Relaxed structures: R-3 CaSnF6(01-12) on R-3 CaPtF6(01-12)

1 cell of CaSnF6(01-12) on 1 of CaPtF6(01-12), with [2-1-10] along [2-1-10]; the film is strained by −1.9% and −2.1% in the plane and +0.1% along its normal. The learned potential PET-MAD placed the film on the substrate, for up to three pairs of terminations. DFT then relaxed up to 6 Å on each side of the interface, with the rest of the substrate held and the rest of the film rigid, and the same atoms of each slab alone.

The interface (10 Ca, 60 F, 5 Pt and 5 Sn atoms), relaxed in r2SCAN+rVV10:
80
Lattice="5.0675 0 0 0 5.7775 0 0 0 51.2" pbc="T T F"
F 3.464 0.218 6.593
F 1.885 3.914 7.61
F 1.065 0.809 7.662
Pt 2.625 5.602 8.257
Ca 0.141 2.684 8.385
F 4.182 4.605 8.839
F 3.348 1.51 8.9
F 1.783 5.184 9.996
F 0.885 2.327 10.419
F 4.359 0.303 11.492
F 3.521 2.965 11.451
Pt 0 1.999 12.118
Ca 2.534 4.888 12.118
F 0.708 3.704 12.736
F 1.564 1.044 12.777
F 4.212 1.666 13.835
F 3.389 4.555 14.185
F 0.97 5.176 15.243
F 1.825 2.516 15.283
Ca 0 1.333 15.902
Pt 2.534 4.221 15.902
F 3.242 0.149 16.521
F 4.098 3.267 16.561
F 1.678 3.888 17.619
F 0.856 1 17.969
F 3.504 1.621 19.027
F 4.359 4.739 19.068
Pt 5.064 0.663 19.675
Ca 2.536 3.551 19.69
F 0.706 2.361 20.288
F 1.55 5.482 20.326
F 4.213 0.325 21.385
F 3.333 3.206 21.779
F 1.788 1.176 22.884
F 0.942 3.828 22.854
Pt 2.499 2.871 23.5
Ca 5.031 5.761 23.468
F 4.056 1.907 24.137
F 3.214 4.567 24.11
F 1.661 2.542 25.217
F 0.668 5.421 25.569
F 3.336 0.25 26.749
F 4.235 3.359 26.741
Ca 2.425 2.196 27.33
Sn 4.954 5.086 27.347
F 0.613 1.034 27.948
F 1.5 4.134 27.938
F 4.154 4.77 29.118
F 3.107 1.861 29.456
F 0.702 2.496 30.625
F 1.585 5.596 30.618
Sn 2.308 1.541 31.23
Ca 4.841 4.431 31.232
F 3.913 0.58 31.849
F 3.058 3.248 31.856
F 1.511 1.23 33.012
F 0.572 4.081 33.316
F 4.088 2.069 34.473
F 3.243 4.743 34.476
Ca 2.308 0.886 35.1
Sn 4.841 3.773 35.099
F 1.38 2.812 35.717
F 0.525 5.48 35.724
F 4.045 3.462 36.881
F 3.106 0.536 37.184
F 0.709 1.198 38.344
F 1.554 4.301 38.341
Sn 2.308 0.228 38.967
Ca 4.841 3.118 38.968
F 3.03 1.953 39.583
F 3.907 5.048 39.584
F 1.471 5.699 40.728
F 0.429 2.795 41.119
F 3.989 0.747 42.225
F 3.139 3.512 42.25
Ca 2.161 5.403 42.799
Sn 4.7 2.479 42.909
F 1.267 1.514 43.458
F 0.423 4.204 43.516
F 3.831 2.155 44.589

The strained slab of R-3 CaSnF6(01-12) alone (5 Ca, 30 F and 5 Sn atoms), relaxed in r2SCAN+rVV10:
40
Lattice="5.0675 0 0 0 5.7775 0 0 0 32" pbc="T T F"
F 0.787 5.422 6.527
F 4.202 3.351 7.59
F 3.353 0.254 7.665
Sn 4.992 5.074 8.2
Ca 2.459 2.152 8.294
F 1.487 4.044 8.847
F 0.634 1.021 8.889
F 4.195 4.74 9.982
F 3.144 1.854 10.371
F 0.715 2.497 11.521
F 1.596 5.593 11.521
Sn 2.312 1.54 12.13
Ca 4.846 4.43 12.132
F 3.918 0.578 12.749
F 3.063 3.246 12.756
F 1.515 1.228 13.912
F 0.577 4.08 14.216
F 4.092 2.067 15.373
F 3.247 4.742 15.376
Ca 2.312 0.885 16
Sn 4.846 3.772 15.999
F 1.384 2.811 16.617
F 0.529 5.479 16.624
F 4.049 3.46 17.781
F 3.11 0.534 18.084
F 0.713 1.196 19.244
F 1.559 4.3 19.241
Sn 2.312 0.227 19.867
Ca 4.846 3.117 19.868
F 3.034 1.951 20.483
F 3.911 5.046 20.483
F 1.476 5.697 21.628
F 0.434 2.793 22.019
F 3.994 0.745 23.125
F 3.144 3.511 23.15
Ca 2.166 5.401 23.699
Sn 4.704 2.477 23.809
F 1.272 1.513 24.358
F 0.428 4.203 24.416
F 3.835 2.154 25.489
